Relaxed structures from a DFT study of W at the Σ13 (510)[001] symmetric tilt grain boundary in bcc Mo

They can include metastable forms and reference structures, such as a clean host or a free molecule. Learned potentials proposed many of the starting structures, and made any amorphous part.

A periodic cell (Mo125W), relaxed in r2SCAN with the first 18 atoms held:
126
Lattice="4.7262 8.0329 0 -4.7262 8.0329 0 0 0 26.3832" pbc="T T T"
Mo -3.151 6.823 0
Mo 0 6.823 0
Mo 3.151 6.823 0
Mo -3.151 9.971 0
Mo 0 9.97 0
Mo 3.151 9.97 0
Mo 0 3.778 1.269
Mo -1.575 11.81 1.269
Mo 1.575 11.81 1.269
Mo 0 0.577 1.606
Mo -1.575 8.61 1.606
Mo 1.575 8.61 1.606
Mo 0 0.577 24.777
Mo -1.575 8.61 24.777
Mo 1.575 8.61 24.777
Mo 0 3.778 25.114
Mo -1.575 11.81 25.114
Mo 1.575 11.81 25.114
Mo -1.576 5.63 2.193
Mo 1.575 5.63 2.193
Mo -0.001 13.663 2.193
Mo -3.151 10.493 2.977
Mo -0.001 10.493 2.977
Mo 3.15 10.493 2.977
Mo -3.151 7.409 3.455
Mo 0 7.41 3.455
Mo 3.15 7.41 3.455
Mo -0.001 4.348 4.171
Mo -1.577 12.381 4.171
Mo 1.574 12.38 4.171
Mo -0.001 1.225 4.74
Mo -1.576 9.258 4.74
Mo 1.575 9.258 4.74
Mo -1.577 6.183 5.33
Mo 1.574 6.184 5.331
Mo -0.002 14.216 5.33
Mo -1.578 3.087 5.99
Mo 1.573 3.087 5.99
Mo -0.003 11.12 5.99
Mo -3.153 8.035 6.596
Mo -0.003 8.035 6.596
Mo 3.148 8.035 6.596
Mo -0.003 4.95 7.202
Mo -1.578 12.983 7.202
Mo 1.573 12.982 7.201
Mo -0.003 1.853 7.861
Mo -1.58 9.886 7.861
Mo 1.572 9.886 7.86
Mo -1.58 6.81 8.451
Mo 1.572 6.811 8.453
Mo -0.002 14.843 8.451
Mo -1.579 3.689 9.022
Mo 1.571 3.688 9.021
Mo -0.004 11.722 9.021
Mo -3.154 8.658 9.737
Mo -0.005 8.66 9.735
Mo 3.149 8.66 9.735
Mo -3.156 5.574 10.216
Mo -0.005 5.577 10.216
Mo 3.146 5.577 10.216
Mo -0.005 2.406 10.999
Mo -1.585 10.438 10.999
Mo 1.568 10.437 10.998
Mo -1.574 7.455 11.586
W 1.575 7.462 11.587
Mo -0.002 15.488 11.586
Mo -1.587 4.254 11.927
Mo 1.565 4.26 11.925
Mo -0.011 12.287 11.926
Mo -3.148 6.095 13.193
Mo 0.001 6.086 13.198
Mo 3.155 6.086 13.198
Mo -3.15 9.246 13.188
Mo 0.001 9.237 13.179
Mo 3.151 9.237 13.178
Mo -1.564 4.245 14.462
Mo 1.589 4.243 14.461
Mo 0.017 12.279 14.461
Mo 1.583 7.449 14.797
Mo -1.569 7.452 14.799
Mo 0.008 15.485 14.799
Mo 0.01 2.396 15.386
Mo -1.565 10.429 15.386
Mo 1.586 10.428 15.386
Mo -3.143 5.568 16.168
Mo 0.008 5.567 16.17
Mo 3.159 5.567 16.169
Mo -3.144 8.651 16.648
Mo 0.006 8.65 16.647
Mo 3.157 8.65 16.647
Mo -1.569 3.682 17.363
Mo 1.582 3.682 17.363
Mo 0.006 11.715 17.363
Mo -1.57 6.807 17.933
Mo 1.581 6.806 17.932
Mo 0.005 14.839 17.933
Mo 0.005 1.848 18.522
Mo -1.57 9.881 18.522
Mo 1.581 9.881 18.522
Mo 0.005 4.945 19.182
Mo -1.571 12.978 19.182
Mo 1.58 12.978 19.181
Mo -3.146 8.03 19.788
Mo 0.005 8.03 19.788
Mo 3.156 8.03 19.788
Mo -1.57 3.082 20.394
Mo 1.581 3.082 20.394
Mo 0.005 11.115 20.394
Mo -1.57 6.179 21.054
Mo 1.581 6.179 21.054
Mo 0.005 14.211 21.054
Mo 0.004 1.22 21.642
Mo -1.572 9.253 21.642
Mo 1.579 9.253 21.642
Mo 0.003 4.345 22.212
Mo -1.572 12.378 22.212
Mo 1.579 12.378 22.212
Mo -3.148 7.409 22.929
Mo 0.003 7.409 22.929
Mo 3.153 7.409 22.929
Mo -3.148 10.492 23.407
Mo 0.003 10.492 23.407
Mo 3.153 10.492 23.407
Mo -1.574 5.63 24.191
Mo 1.577 5.63 24.191
Mo 0.001 13.663 24.191

A periodic cell (Mo125W), relaxed in r2SCAN with the first 18 atoms held:
126
Lattice="4.7262 8.0329 0 -4.7262 8.0329 0 0 0 26.3832" pbc="T T T"
Mo -3.151 6.823 0
Mo 0 6.823 0
Mo 3.151 6.823 0
Mo -3.151 9.971 0
Mo 0 9.97 0
Mo 3.151 9.97 0
Mo 0 3.778 1.269
Mo -1.575 11.81 1.269
Mo 1.575 11.81 1.269
Mo 0 0.577 1.606
Mo -1.575 8.61 1.606
Mo 1.575 8.61 1.606
Mo 0 0.577 24.777
Mo -1.575 8.61 24.777
Mo 1.575 8.61 24.777
Mo 0 3.778 25.114
Mo -1.575 11.81 25.114
Mo 1.575 11.81 25.114
Mo -1.576 5.63 2.193
Mo 1.575 5.63 2.193
Mo -0.001 13.663 2.193
Mo -3.151 10.493 2.977
Mo -0.001 10.492 2.976
Mo 3.15 10.493 2.977
Mo -3.151 7.409 3.455
Mo -0.001 7.408 3.455
Mo 3.15 7.409 3.455
Mo -0.001 4.347 4.171
Mo -1.577 12.38 4.171
Mo 1.574 12.38 4.17
Mo -0.001 1.224 4.739
Mo -1.577 9.257 4.74
Mo 1.575 9.257 4.74
Mo -1.577 6.182 5.33
Mo 1.574 6.182 5.33
Mo -0.002 14.215 5.33
Mo -1.578 3.085 5.99
Mo 1.573 3.085 5.99
Mo -0.003 11.117 5.99
Mo -3.154 8.033 6.595
Mo -0.002 8.033 6.594
Mo 3.149 8.033 6.595
Mo -0.003 4.948 7.204
Mo -1.577 12.981 7.201
Mo 1.572 12.981 7.201
Mo -0.004 1.849 7.859
Mo -1.579 9.883 7.86
Mo 1.571 9.883 7.86
Mo -1.581 6.809 8.45
Mo 1.573 6.81 8.45
Mo -0.004 14.841 8.452
Mo -1.58 3.685 9.021
Mo 1.572 3.685 9.021
Mo -0.004 11.719 9.021
Mo -3.156 8.657 9.737
Mo -0.004 8.654 9.736
Mo 3.148 8.657 9.737
Mo -3.155 5.572 10.217
W -0.005 5.573 10.22
Mo 3.144 5.572 10.217
Mo -0.007 2.408 10.996
Mo -1.581 10.433 10.997
Mo 1.567 10.433 10.997
Mo -1.577 7.452 11.584
Mo 1.576 7.452 11.584
Mo 0 15.491 11.587
Mo -1.593 4.248 11.933
Mo 1.571 4.248 11.933
Mo -0.011 12.287 11.924
Mo -3.15 6.097 13.194
Mo 0.002 6.095 13.193
Mo 3.154 6.096 13.194
Mo -3.15 9.247 13.193
Mo 0 9.248 13.189
Mo 3.151 9.247 13.193
Mo -1.56 4.257 14.466
Mo 1.586 4.257 14.467
Mo 0.013 12.286 14.458
Mo -1.568 7.456 14.799
Mo 1.582 7.457 14.799
Mo 0.007 15.488 14.8
Mo 0.01 2.401 15.387
Mo -1.566 10.436 15.385
Mo 1.586 10.436 15.386
Mo -3.144 5.573 16.17
Mo 0.007 5.574 16.172
Mo 3.159 5.573 16.17
Mo -3.145 8.656 16.647
Mo 0.006 8.656 16.647
Mo 3.157 8.656 16.647
Mo -1.569 3.687 17.365
Mo 1.582 3.686 17.365
Mo 0.006 11.719 17.363
Mo -1.57 6.811 17.934
Mo 1.581 6.811 17.934
Mo 0.005 14.844 17.934
Mo 0.005 1.852 18.523
Mo -1.571 9.885 18.522
Mo 1.58 9.885 18.523
Mo 0.005 4.949 19.183
Mo -1.571 12.982 19.182
Mo 1.58 12.982 19.182
Mo -3.146 8.033 19.788
Mo 0.005 8.034 19.788
Mo 3.155 8.033 19.788
Mo -1.57 3.085 20.395
Mo 1.58 3.085 20.395
Mo 0.005 11.118 20.394
Mo -1.571 6.181 21.054
Mo 1.58 6.181 21.054
Mo 0.005 14.214 21.054
Mo 0.004 1.223 21.643
Mo -1.572 9.256 21.643
Mo 1.579 9.256 21.643
Mo 0.003 4.347 22.213
Mo -1.572 12.38 22.213
Mo 1.579 12.38 22.213
Mo -3.148 7.41 22.929
Mo 0.003 7.41 22.929
Mo 3.153 7.41 22.929
Mo -3.148 10.493 23.407
Mo 0.002 10.493 23.407
Mo 3.153 10.493 23.407
Mo -1.574 5.63 24.191
Mo 1.577 5.63 24.191
Mo 0.001 13.663 24.191

A periodic cell (Mo125W), relaxed in r2SCAN with the first 18 atoms held:
126
Lattice="4.7262 8.0329 0 -4.7262 8.0329 0 0 0 26.3832" pbc="T T T"
Mo -3.151 6.823 0
Mo 0 6.823 0
Mo 3.151 6.823 0
Mo -3.151 9.971 0
Mo 0 9.97 0
Mo 3.151 9.97 0
Mo 0 3.778 1.269
Mo -1.575 11.81 1.269
Mo 1.575 11.81 1.269
Mo 0 0.577 1.606
Mo -1.575 8.61 1.606
Mo 1.575 8.61 1.606
Mo 0 0.577 24.777
Mo -1.575 8.61 24.777
Mo 1.575 8.61 24.777
Mo 0 3.778 25.114
Mo -1.575 11.81 25.114
Mo 1.575 11.81 25.114
Mo -1.576 5.63 2.193
Mo 1.575 5.63 2.193
Mo 0 13.663 2.193
Mo -3.151 10.493 2.976
Mo -0.001 10.493 2.977
Mo 3.15 10.493 2.977
Mo -3.151 7.409 3.455
Mo 0 7.409 3.455
Mo 3.15 7.409 3.455
Mo -0.001 4.347 4.17
Mo -1.577 12.38 4.17
Mo 1.574 12.38 4.17
Mo -0.001 1.224 4.739
Mo -1.576 9.257 4.74
Mo 1.575 9.257 4.74
Mo -1.577 6.182 5.33
Mo 1.574 6.182 5.33
Mo -0.001 14.215 5.33
Mo -1.578 3.085 5.99
Mo 1.573 3.085 5.99
Mo -0.003 11.118 5.99
Mo -3.153 8.033 6.595
Mo -0.002 8.033 6.595
Mo 3.149 8.033 6.595
Mo -0.002 4.948 7.201
Mo -1.578 12.981 7.201
Mo 1.573 12.981 7.201
Mo -0.003 1.851 7.859
Mo -1.579 9.884 7.86
Mo 1.572 9.884 7.86
Mo -1.579 6.808 8.451
Mo 1.572 6.808 8.451
Mo -0.003 14.842 8.45
Mo -1.579 3.687 9.021
Mo 1.572 3.687 9.021
Mo -0.004 11.72 9.021
Mo -3.155 8.657 9.734
Mo -0.003 8.658 9.733
Mo 3.148 8.657 9.734
Mo -3.156 5.572 10.215
Mo -0.004 5.572 10.217
Mo 3.148 5.573 10.215
Mo -0.006 2.401 10.995
Mo -1.581 10.435 10.996
Mo 1.568 10.435 10.996
Mo -1.578 7.457 11.582
Mo 1.578 7.458 11.582
Mo 0 15.489 11.585
Mo -1.585 4.252 11.926
Mo 1.566 4.252 11.925
Mo -0.01 12.286 11.925
Mo -3.148 6.096 13.192
W 0.002 6.092 13.192
Mo 3.153 6.096 13.192
Mo -3.151 9.25 13.192
Mo 0.001 9.242 13.19
Mo 3.152 9.25 13.192
Mo -1.564 4.253 14.46
Mo 1.587 4.253 14.459
Mo 0.012 12.285 14.459
Mo -1.572 7.458 14.802
Mo 1.585 7.458 14.802
Mo 0.006 15.488 14.799
Mo 0.009 2.4 15.388
Mo -1.567 10.435 15.388
Mo 1.584 10.435 15.388
Mo -3.146 5.572 16.169
Mo 0.007 5.572 16.167
Mo 3.159 5.572 16.169
Mo -3.146 8.656 16.649
Mo 0.005 8.657 16.649
Mo 3.157 8.656 16.649
Mo -1.57 3.686 17.364
Mo 1.581 3.686 17.363
Mo 0.005 11.719 17.363
Mo -1.571 6.81 17.934
Mo 1.58 6.81 17.934
Mo 0.005 14.844 17.934
Mo 0.004 1.852 18.524
Mo -1.571 9.885 18.523
Mo 1.58 9.885 18.523
Mo 0.004 4.949 19.181
Mo -1.572 12.982 19.182
Mo 1.579 12.981 19.182
Mo -3.146 8.033 19.789
Mo 0.004 8.033 19.788
Mo 3.155 8.033 19.788
Mo -1.571 3.085 20.395
Mo 1.58 3.085 20.395
Mo 0.004 11.117 20.395
Mo -1.571 6.181 21.054
Mo 1.58 6.181 21.054
Mo 0.004 14.214 21.054
Mo 0.003 1.223 21.643
Mo -1.572 9.255 21.643
Mo 1.579 9.255 21.643
Mo 0.003 4.347 22.213
Mo -1.572 12.38 22.212
Mo 1.578 12.38 22.213
Mo -3.148 7.41 22.929
Mo 0.002 7.41 22.929
Mo 3.153 7.41 22.929
Mo -3.148 10.493 23.407
Mo 0.002 10.493 23.407
Mo 3.153 10.493 23.407
Mo -1.574 5.63 24.191
Mo 1.577 5.63 24.191
Mo 0.001 13.663 24.191

A periodic cell (Mo125W), relaxed in r2SCAN with the first 18 atoms held:
126
Lattice="4.7262 8.0329 0 -4.7262 8.0329 0 0 0 26.3832" pbc="T T T"
Mo -3.151 6.823 0
Mo 0 6.823 0
Mo 3.151 6.823 0
Mo -3.151 9.971 0
Mo 0 9.97 0
Mo 3.151 9.97 0
Mo 0 3.778 1.269
Mo -1.575 11.81 1.269
Mo 1.575 11.81 1.269
Mo 0 0.577 1.606
Mo -1.575 8.61 1.606
Mo 1.575 8.61 1.606
Mo 0 0.577 24.777
Mo -1.575 8.61 24.777
Mo 1.575 8.61 24.777
Mo 0 3.778 25.114
Mo -1.575 11.81 25.114
Mo 1.575 11.81 25.114
Mo -1.576 5.63 2.193
Mo 1.575 5.63 2.193
Mo -0.001 13.663 2.193
Mo -3.152 10.492 2.976
Mo -0.001 10.492 2.977
Mo 3.15 10.492 2.976
Mo -3.152 7.409 3.455
Mo -0.001 7.409 3.455
Mo 3.15 7.409 3.455
Mo -0.002 4.347 4.17
Mo -1.577 12.38 4.17
Mo 1.574 12.38 4.171
Mo -0.002 1.224 4.74
Mo -1.577 9.257 4.74
Mo 1.574 9.258 4.74
Mo -1.578 6.182 5.331
Mo 1.573 6.181 5.331
Mo -0.002 14.215 5.331
Mo -1.58 3.085 5.99
Mo 1.572 3.085 5.989
Mo -0.003 11.118 5.99
Mo -3.154 8.032 6.596
Mo -0.002 8.033 6.595
Mo 3.146 8.032 6.595
Mo -0.003 4.947 7.202
Mo -1.58 12.98 7.202
Mo 1.572 12.98 7.201
Mo -0.006 1.851 7.861
Mo -1.579 9.884 7.861
Mo 1.571 9.884 7.861
Mo -1.579 6.808 8.45
Mo 1.571 6.808 8.452
Mo -0.006 14.841 8.451
Mo -1.581 3.687 9.022
Mo 1.57 3.684 9.023
Mo -0.004 11.72 9.022
W -3.156 8.657 9.734
Mo -0.005 8.657 9.737
Mo 3.146 8.657 9.737
Mo -3.157 5.577 10.217
Mo -0.006 5.572 10.218
Mo 3.143 5.572 10.218
Mo -0.01 2.406 11
Mo -1.584 10.439 11
Mo 1.566 10.437 10.998
Mo -1.576 7.455 11.585
Mo 1.574 7.456 11.585
Mo -0.003 15.487 11.585
Mo -1.593 4.259 11.927
Mo 1.562 4.257 11.93
Mo -0.01 12.291 11.927
Mo -3.149 6.098 13.196
Mo 0.003 6.098 13.195
Mo 3.151 6.098 13.195
Mo -3.15 9.252 13.188
Mo 0 9.25 13.19
Mo 3.151 9.25 13.189
Mo -1.559 4.253 14.46
Mo 1.591 4.253 14.463
Mo 0.014 12.287 14.46
Mo -1.567 7.457 14.799
Mo 1.583 7.457 14.8
Mo 0.007 15.49 14.799
Mo 0.011 2.402 15.386
Mo -1.563 10.435 15.386
Mo 1.587 10.436 15.386
Mo -3.142 5.573 16.168
Mo 0.008 5.573 16.169
Mo 3.16 5.573 16.169
Mo -3.144 8.656 16.646
Mo 0.007 8.656 16.648
Mo 3.158 8.656 16.648
Mo -1.568 3.687 17.363
Mo 1.583 3.687 17.364
Mo 0.007 11.72 17.363
Mo -1.569 6.811 17.933
Mo 1.582 6.811 17.933
Mo 0.006 14.844 17.933
Mo 0.006 1.852 18.522
Mo -1.57 9.885 18.522
Mo 1.581 9.885 18.523
Mo 0.005 4.949 19.182
Mo -1.57 12.982 19.182
Mo 1.581 12.982 19.181
Mo -3.145 8.033 19.788
Mo 0.005 8.033 19.788
Mo 3.156 8.033 19.788
Mo -1.57 3.085 20.394
Mo 1.581 3.085 20.395
Mo 0.006 11.118 20.394
Mo -1.57 6.181 21.054
Mo 1.581 6.181 21.054
Mo 0.005 14.214 21.054
Mo 0.004 1.223 21.643
Mo -1.571 9.256 21.642
Mo 1.58 9.256 21.642
Mo 0.004 4.347 22.212
Mo -1.572 12.38 22.212
Mo 1.579 12.38 22.212
Mo -3.148 7.41 22.929
Mo 0.003 7.41 22.929
Mo 3.154 7.41 22.929
Mo -3.148 10.493 23.407
Mo 0.003 10.493 23.407
Mo 3.154 10.493 23.407
Mo -1.574 5.63 24.191
Mo 1.577 5.63 24.191
Mo 0.001 13.663 24.191

A periodic cell (Mo125W), relaxed in r2SCAN with the first 18 atoms held:
126
Lattice="4.7262 8.0329 0 -4.7262 8.0329 0 0 0 26.3832" pbc="T T T"
Mo -3.151 6.823 0
Mo 0 6.823 0
Mo 3.151 6.823 0
Mo -3.151 9.971 0
Mo 0 9.97 0
Mo 3.151 9.97 0
Mo 0 3.778 1.269
Mo -1.575 11.81 1.269
Mo 1.575 11.81 1.269
Mo 0 0.577 1.606
Mo -1.575 8.61 1.606
Mo 1.575 8.61 1.606
Mo 0 0.577 24.777
Mo -1.575 8.61 24.777
Mo 1.575 8.61 24.777
Mo 0 3.778 25.114
Mo -1.575 11.81 25.114
Mo 1.575 11.81 25.114
Mo -1.576 5.63 2.193
Mo 1.575 5.63 2.193
Mo -0.001 13.663 2.193
Mo -3.152 10.492 2.976
Mo -0.001 10.492 2.977
Mo 3.15 10.492 2.976
Mo -3.151 7.408 3.455
Mo -0.001 7.408 3.455
Mo 3.15 7.408 3.455
Mo -0.002 4.345 4.171
Mo -1.577 12.379 4.171
Mo 1.574 12.379 4.171
Mo -0.001 1.223 4.74
Mo -1.577 9.256 4.74
Mo 1.574 9.256 4.74
Mo -1.578 6.181 5.33
Mo 1.573 6.181 5.33
Mo -0.002 14.214 5.33
Mo -1.579 3.083 5.99
Mo 1.572 3.083 5.99
Mo -0.003 11.117 5.99
Mo -3.153 8.031 6.595
Mo -0.003 8.031 6.596
Mo 3.147 8.031 6.596
Mo -0.003 4.946 7.201
Mo -1.579 12.979 7.201
Mo 1.572 12.979 7.201
Mo -0.005 1.849 7.86
Mo -1.579 9.882 7.86
Mo 1.57 9.882 7.86
Mo -0.004 14.838 8.449
Mo -1.578 6.805 8.451
Mo 1.57 6.806 8.451
Mo -1.579 3.683 9.023
Mo 1.569 3.683 9.023
Mo -0.005 11.718 9.022
Mo -3.153 8.653 9.734
Mo -0.005 8.656 9.737
Mo 3.144 8.653 9.734
Mo -3.157 5.572 10.216
Mo -0.006 5.569 10.217
Mo 3.145 5.572 10.216
W -0.008 2.396 10.996
Mo -1.587 10.44 10.998
Mo 1.57 10.441 10.998
Mo -1.574 7.457 11.585
Mo 1.573 7.457 11.585
Mo -0.001 15.485 11.58
Mo -1.589 4.267 11.932
Mo 1.566 4.268 11.932
Mo -0.013 12.288 11.929
Mo -3.149 6.104 13.195
Mo 0.002 6.103 13.195
Mo 3.153 6.104 13.195
Mo -3.156 9.258 13.159
Mo 0 9.252 13.194
Mo 3.156 9.257 13.162
Mo -1.561 4.254 14.465
Mo 1.589 4.253 14.465
Mo 0.015 12.291 14.462
Mo -1.568 7.461 14.8
Mo 1.583 7.461 14.8
Mo 0.007 15.497 14.796
Mo 0.011 2.406 15.394
Mo -1.564 10.438 15.387
Mo 1.585 10.438 15.386
Mo -3.142 5.577 16.169
Mo 0.008 5.577 16.169
Mo 3.158 5.577 16.168
Mo -3.144 8.659 16.648
Mo 0.007 8.66 16.648
Mo 3.157 8.659 16.648
Mo -1.569 3.69 17.365
Mo 1.582 3.69 17.365
Mo 0.007 11.723 17.364
Mo -1.569 6.814 17.934
Mo 1.581 6.814 17.934
Mo 0.006 14.847 17.933
Mo 0.005 1.855 18.524
Mo -1.57 9.888 18.523
Mo 1.581 9.888 18.522
Mo 0.005 4.952 19.181
Mo -1.57 12.985 19.181
Mo 1.58 12.985 19.181
Mo -3.146 8.036 19.788
Mo 0.005 8.036 19.788
Mo 3.156 8.036 19.788
Mo -1.57 3.087 20.395
Mo 1.581 3.087 20.395
Mo 0.006 11.12 20.394
Mo -1.57 6.183 21.054
Mo 1.581 6.183 21.054
Mo 0.005 14.216 21.053
Mo 0.004 1.224 21.643
Mo -1.571 9.257 21.643
Mo 1.58 9.257 21.643
Mo 0.004 4.349 22.212
Mo -1.572 12.382 22.212
Mo 1.579 12.382 22.212
Mo -3.148 7.411 22.929
Mo 0.003 7.411 22.929
Mo 3.154 7.411 22.929
Mo -3.148 10.494 23.407
Mo 0.003 10.494 23.407
Mo 3.154 10.494 23.407
Mo -1.574 5.631 24.191
Mo 1.577 5.631 24.191
Mo 0.001 13.664 24.19

A periodic cell (Mo125W), relaxed in r2SCAN with the first 18 atoms held:
126
Lattice="4.7262 8.0329 0 -4.7262 8.0329 0 0 0 26.3832" pbc="T T T"
Mo -3.151 6.823 0
Mo 0 6.823 0
Mo 3.151 6.823 0
Mo -3.151 9.971 0
Mo 0 9.97 0
Mo 3.151 9.97 0
Mo 0 3.778 1.269
Mo -1.575 11.81 1.269
Mo 1.575 11.81 1.269
Mo 0 0.577 1.606
Mo -1.575 8.61 1.606
Mo 1.575 8.61 1.606
Mo 0 0.577 24.777
Mo -1.575 8.61 24.777
Mo 1.575 8.61 24.777
Mo 0 3.778 25.114
Mo -1.575 11.81 25.114
Mo 1.575 11.81 25.114
Mo -1.576 5.63 2.194
Mo 1.575 5.63 2.194
Mo -0.001 13.663 2.194
Mo -3.152 10.493 2.977
Mo -0.001 10.492 2.977
Mo 3.15 10.492 2.977
Mo -3.151 7.409 3.456
Mo -0.001 7.409 3.456
Mo 3.15 7.409 3.456
Mo -0.002 4.346 4.171
Mo -1.577 12.379 4.171
Mo 1.574 12.38 4.171
Mo -0.001 1.224 4.741
Mo -1.577 9.257 4.741
Mo 1.574 9.257 4.741
Mo -1.577 6.182 5.331
Mo 1.573 6.181 5.331
Mo -0.002 14.215 5.331
Mo -1.579 3.085 5.991
Mo 1.572 3.084 5.992
Mo -0.003 11.117 5.991
Mo -3.154 8.033 6.597
Mo -0.003 8.033 6.597
Mo 3.148 8.033 6.597
Mo -0.003 4.948 7.202
Mo -1.579 12.981 7.202
Mo 1.572 12.981 7.202
Mo -0.005 1.851 7.863
Mo -1.58 9.884 7.863
Mo 1.571 9.884 7.862
Mo -1.579 6.808 8.453
Mo 1.571 6.808 8.453
Mo -0.004 14.841 8.453
Mo -1.58 3.686 9.023
Mo 1.571 3.686 9.023
Mo -0.005 11.719 9.022
Mo -3.155 8.656 9.738
Mo -0.004 8.656 9.736
Mo 3.145 8.656 9.736
Mo -3.157 5.572 10.216
Mo -0.006 5.572 10.216
Mo 3.145 5.572 10.216
Mo -0.008 2.401 11.004
Mo -1.584 10.434 11.003
Mo 1.567 10.435 10.998
Mo -1.577 7.456 11.587
Mo 1.574 7.454 11.585
Mo 0 15.489 11.587
Mo 1.563 4.248 11.926
Mo -1.59 4.254 11.927
Mo -0.01 12.288 11.926
Mo -3.149 6.099 13.192
Mo 0.004 6.094 13.192
Mo 3.151 6.094 13.192
W -3.15 9.246 13.191
Mo -0.005 9.247 13.191
Mo 3.156 9.247 13.191
Mo 1.59 4.248 14.459
Mo -1.563 4.255 14.459
Mo 0.017 12.288 14.459
Mo -1.569 7.456 14.797
Mo 1.583 7.454 14.799
Mo 0.008 15.489 14.797
Mo 0.011 2.401 15.38
Mo -1.565 10.434 15.38
Mo 1.586 10.435 15.385
Mo -3.143 5.572 16.168
Mo 0.008 5.572 16.167
Mo 3.159 5.572 16.167
Mo -3.144 8.655 16.645
Mo 0.007 8.655 16.647
Mo 3.157 8.655 16.647
Mo -1.568 3.685 17.362
Mo 1.582 3.686 17.362
Mo 0.007 11.718 17.362
Mo -1.569 6.81 17.932
Mo 1.581 6.81 17.932
Mo 0.006 14.843 17.932
Mo 0.005 1.851 18.52
Mo -1.57 9.884 18.521
Mo 1.581 9.884 18.521
Mo 0.005 4.948 19.18
Mo -1.57 12.981 19.18
Mo 1.581 12.981 19.18
Mo -3.146 8.033 19.786
Mo 0.005 8.033 19.787
Mo 3.156 8.033 19.787
Mo -1.57 3.084 20.393
Mo 1.581 3.084 20.393
Mo 0.005 11.117 20.393
Mo -1.57 6.181 21.053
Mo 1.581 6.181 21.053
Mo 0.005 14.214 21.053
Mo 0.004 1.222 21.642
Mo -1.571 9.255 21.642
Mo 1.579 9.255 21.642
Mo 0.004 4.347 22.212
Mo -1.572 12.38 22.212
Mo 1.579 12.38 22.212
Mo -3.148 7.41 22.928
Mo 0.003 7.41 22.928
Mo 3.154 7.41 22.928
Mo -3.148 10.493 23.406
Mo 0.003 10.493 23.406
Mo 3.153 10.493 23.407
Mo -1.574 5.63 24.19
Mo 1.577 5.63 24.19
Mo 0.001 13.663 24.19

A periodic cell (Mo125W), relaxed in r2SCAN with the first 18 atoms held:
126
Lattice="4.7262 8.0329 0 -4.7262 8.0329 0 0 0 26.3832" pbc="T T T"
Mo -3.151 6.823 0
Mo 0 6.823 0
Mo 3.151 6.823 0
Mo -3.151 9.971 0
Mo 0 9.97 0
Mo 3.151 9.97 0
Mo 0 3.778 1.269
Mo -1.575 11.81 1.269
Mo 1.575 11.81 1.269
Mo 0 0.577 1.606
Mo -1.575 8.61 1.606
Mo 1.575 8.61 1.606
Mo 0 0.577 24.777
Mo -1.575 8.61 24.777
Mo 1.575 8.61 24.777
Mo 0 3.778 25.114
Mo -1.575 11.81 25.114
Mo 1.575 11.81 25.114
Mo -1.576 5.63 2.192
Mo 1.575 5.63 2.192
Mo -0.001 13.663 2.192
Mo -3.152 10.492 2.976
Mo -0.001 10.492 2.976
Mo 3.15 10.492 2.976
Mo -3.151 7.408 3.454
Mo -0.001 7.408 3.454
Mo 3.15 7.408 3.454
Mo -0.002 4.346 4.17
Mo -1.577 12.379 4.17
Mo 1.574 12.379 4.17
Mo -0.002 1.223 4.739
Mo -1.577 9.256 4.739
Mo 1.574 9.256 4.739
Mo -1.577 6.181 5.329
Mo 1.573 6.18 5.329
Mo -0.002 14.213 5.329
Mo -1.579 3.084 5.989
Mo 1.572 3.084 5.988
Mo -0.003 11.117 5.989
Mo -3.154 8.032 6.594
Mo -0.003 8.031 6.593
Mo 3.148 8.031 6.593
Mo -0.004 4.947 7.199
Mo -1.578 12.979 7.199
Mo 1.572 12.98 7.202
Mo -0.005 1.849 7.858
Mo -1.579 9.881 7.858
Mo 1.571 9.882 7.86
Mo 1.571 6.808 8.448
Mo -1.58 6.806 8.45
Mo -0.004 14.839 8.45
Mo -1.582 3.685 9.021
Mo 1.57 3.684 9.017
Mo -0.003 11.718 9.02
Mo -3.155 8.652 9.731
Mo -0.003 8.654 9.733
Mo 3.144 8.654 9.733
Mo -3.157 5.569 10.219
Mo -0.008 5.573 10.212
Mo 3.147 5.573 10.212
Mo -0.011 2.398 10.988
Mo -1.581 10.431 10.988
Mo 1.567 10.434 10.999
Mo -1.577 7.457 11.585
Mo 1.574 7.453 11.585
Mo -0.001 15.489 11.585
Mo -1.582 4.249 11.929
W 1.565 4.256 11.92
Mo -0.019 12.283 11.928
Mo -3.149 6.101 13.192
Mo 0.002 6.096 13.194
Mo 3.152 6.096 13.194
Mo 0 9.248 13.198
Mo 3.151 9.248 13.198
Mo -3.151 9.262 13.19
Mo -1.564 4.256 14.462
Mo 1.588 4.252 14.472
Mo 0.017 12.289 14.461
Mo -1.569 7.46 14.799
Mo 1.583 7.457 14.801
Mo 0.008 15.493 14.799
Mo 0.008 2.404 15.393
Mo -1.563 10.438 15.392
Mo 1.586 10.436 15.388
Mo -3.143 5.575 16.169
Mo 0.006 5.576 16.172
Mo 3.161 5.575 16.171
Mo -3.144 8.658 16.648
Mo 0.007 8.657 16.649
Mo 3.157 8.657 16.649
Mo -1.569 3.688 17.366
Mo 1.582 3.688 17.369
Mo 0.007 11.721 17.365
Mo -1.57 6.812 17.934
Mo 1.581 6.811 17.934
Mo 0.006 14.845 17.934
Mo 0.005 1.853 18.525
Mo -1.57 9.886 18.525
Mo 1.581 9.886 18.524
Mo 0.005 4.95 19.183
Mo -1.57 12.983 19.183
Mo 1.58 12.983 19.182
Mo -3.146 8.034 19.789
Mo 0.005 8.034 19.789
Mo 3.156 8.034 19.789
Mo -1.57 3.086 20.396
Mo 1.581 3.086 20.397
Mo 0.006 11.119 20.396
Mo -1.57 6.182 21.055
Mo 1.581 6.182 21.055
Mo 0.005 14.215 21.055
Mo 0.004 1.223 21.644
Mo -1.571 9.256 21.644
Mo 1.58 9.256 21.643
Mo 0.003 4.348 22.214
Mo -1.572 12.381 22.213
Mo 1.579 12.381 22.213
Mo -3.148 7.411 22.93
Mo 0.003 7.41 22.93
Mo 3.154 7.41 22.93
Mo -3.148 10.493 23.408
Mo 0.003 10.493 23.407
Mo 3.153 10.493 23.408
Mo -1.574 5.631 24.192
Mo 1.577 5.631 24.192
Mo 0.001 13.664 24.192
